Relaxed surfaces of LiNiPO4 (Imma)

Miller indices refer to the conventional cell with roughly a = 5.7 Å, b = 5.5 Å, c = 7.9 Å. A slab's termination, or an adsorbate's site, needn't be the most stable one. Unless it was free, the lattice is the bulk crystal's, which may come from another functional.

A (001) slab (8 Li, 8 Ni, 32 O and 8 P atoms), relaxed in r2SCAN+U:
56
Lattice="5.5092 0 0 0 5.7301 0 0 0 29.7431" pbc="T T F"
O 1.436 1.246 7.074
Li 0.882 2.865 7.143
O 1.436 4.485 7.074
P 1.384 0 7.877
O 0.018 0 8.791
O 2.685 0 8.875
Ni 4.085 1.456 9.048
O 0.081 2.865 9.043
Ni 4.085 4.274 9.048
O 2.623 2.865 9.11
P 1.344 2.865 9.997
Li 2.696 0 10.921
Li 5.491 0 10.903
O 1.319 1.58 10.851
O 1.319 4.15 10.851
O 4.095 1.585 11.063
O 4.095 4.145 11.063
P 4.091 2.865 11.918
O 2.82 2.865 12.836
O 5.354 2.865 12.847
Ni 1.33 1.428 12.91
Ni 1.33 4.302 12.91
O 2.821 0 12.984
O 5.351 0 12.986
P 4.086 0 13.917
O 4.085 1.279 14.775
O 4.085 4.451 14.775
Li 2.71 2.865 14.867
Li 5.465 2.865 14.873
O 1.331 1.279 14.966
O 1.331 4.451 14.966
P 1.331 0 15.823
O 0.067 0 16.756
O 2.596 0 16.755
Ni 4.085 1.428 16.83
Ni 4.085 4.302 16.83
O 0.065 2.865 16.904
O 2.6 2.865 16.894
P 1.336 2.865 17.823
O 1.341 1.585 18.678
O 1.341 4.145 18.678
Li 2.736 0 18.838
Li 5.451 0 18.82
O 4.074 1.58 18.889
O 4.074 4.15 18.889
P 4.098 2.865 19.743
O 5.378 2.865 20.63
Ni 1.331 1.456 20.693
O 2.836 2.865 20.698
Ni 1.331 4.274 20.693
O 2.773 0 20.95
O 5.44 0 20.866
P 4.139 0 21.864
Li 3.637 2.865 22.597
O 4.191 1.245 22.666
O 4.191 4.485 22.666

A (001) slab (8 Li, 8 Ni, 32 O and 8 P atoms), relaxed in r2SCAN+U with the first 22 atoms held:
56
Lattice="5.5092 0 0 0 5.7301 0 0 0 29.6487" pbc="T T F"
P 4.132 2.865 11.901
O 2.868 2.865 12.835
O 5.396 2.865 12.835
Ni 1.377 1.433 12.911
Ni 1.377 4.298 12.911
O 2.868 0 12.987
O 5.396 0 12.987
P 4.132 0 13.921
O 4.132 1.279 14.777
O 4.132 4.451 14.777
Li 0 2.865 14.872
Li 2.755 2.865 14.872
O 1.377 1.279 14.966
O 1.377 4.451 14.966
P 1.377 0 15.822
O 0.113 0 16.756
O 2.641 0 16.756
Ni 4.132 1.433 16.832
Ni 4.132 4.298 16.832
O 0.113 2.865 16.908
O 2.641 2.865 16.908
P 1.377 2.865 17.842
O 1.377 1.292 6.948
O 1.377 4.438 6.948
Li 0.286 2.865 7.136
Li 2.469 2.865 7.136
P 1.377 0 7.765
O 0.062 0 8.67
O 2.693 0 8.67
Ni 4.132 1.473 8.966
Ni 4.132 4.257 8.966
O 0.126 2.865 9.052
O 2.629 2.865 9.052
P 1.377 2.865 10.003
O 1.377 1.573 10.832
O 1.377 4.157 10.832
Li 2.779 0 10.942
Li 5.485 0 10.942
O 4.132 1.583 11.049
O 4.132 4.147 11.049
O 1.377 1.581 18.687
O 1.377 4.149 18.687
Li 2.773 0 18.827
Li 5.49 0 18.827
O 4.132 1.579 18.884
O 4.132 4.151 18.884
P 4.132 2.865 19.752
Ni 1.377 1.479 20.714
O 2.858 2.865 20.654
O 5.406 2.865 20.654
Ni 1.377 4.251 20.714
O 2.813 0 20.873
O 5.451 0 20.873
P 4.132 0 21.795
O 4.132 1.203 22.702
O 4.132 4.527 22.702

A (010) slab (8 Li, 8 Ni, 32 O and 8 P atoms), relaxed in r2SCAN+U:
56
Lattice="5.7301 0 0 0 7.8415 0 0 0 25.0785" pbc="T T F"
O 0 5.355 6.881
O 2.865 6.075 7.016
Li 2.865 4.314 7.101
Li 0 7.048 7.558
O 1.608 0.038 8.19
O 4.123 0.038 8.19
O 1.294 3.677 8.213
O 4.436 3.677 8.213
P 0 4.597 8.163
P 2.865 6.95 8.21
Ni 1.384 1.82 8.776
Ni 4.346 1.82 8.776
O 0 5.59 9.384
O 2.865 6.086 9.549
Li 2.865 3.959 9.819
O 2.865 1.986 10.016
O 0 2.143 10.066
Ni 1.404 6.013 11.007
Ni 4.326 6.013 11.007
O 1.586 0.202 11.178
O 4.144 0.202 11.178
O 1.292 3.961 11.174
O 4.438 3.961 11.174
P 2.865 1.022 11.282
P 0 3.128 11.268
Li 0 0.204 12.389
O 2.865 1.979 12.521
O 0 2.215 12.539
O 2.865 6.136 12.539
O 0 5.901 12.558
Li 2.865 4.125 12.689
P 0 4.944 13.797
P 2.865 7.05 13.81
O 1.573 0.042 13.903
O 4.157 0.042 13.903
O 1.279 4.124 13.901
O 4.452 4.124 13.901
Ni 1.461 2.093 14.071
Ni 4.27 2.093 14.071
O 2.865 6.065 15.012
O 0 5.908 15.062
Li 0 0.04 15.26
O 0 2.167 15.529
O 2.865 1.671 15.695
Ni 1.481 5.743 16.302
Ni 4.249 5.743 16.302
P 2.865 0.678 16.916
P 0 3.031 16.867
O 1.257 3.96 16.887
O 4.473 3.96 16.887
O 1.571 7.6 16.866
O 4.159 7.6 16.866
Li 2.865 3.128 17.517
Li 0 0.395 17.978
O 0 2.156 18.062
O 2.865 1.435 18.198
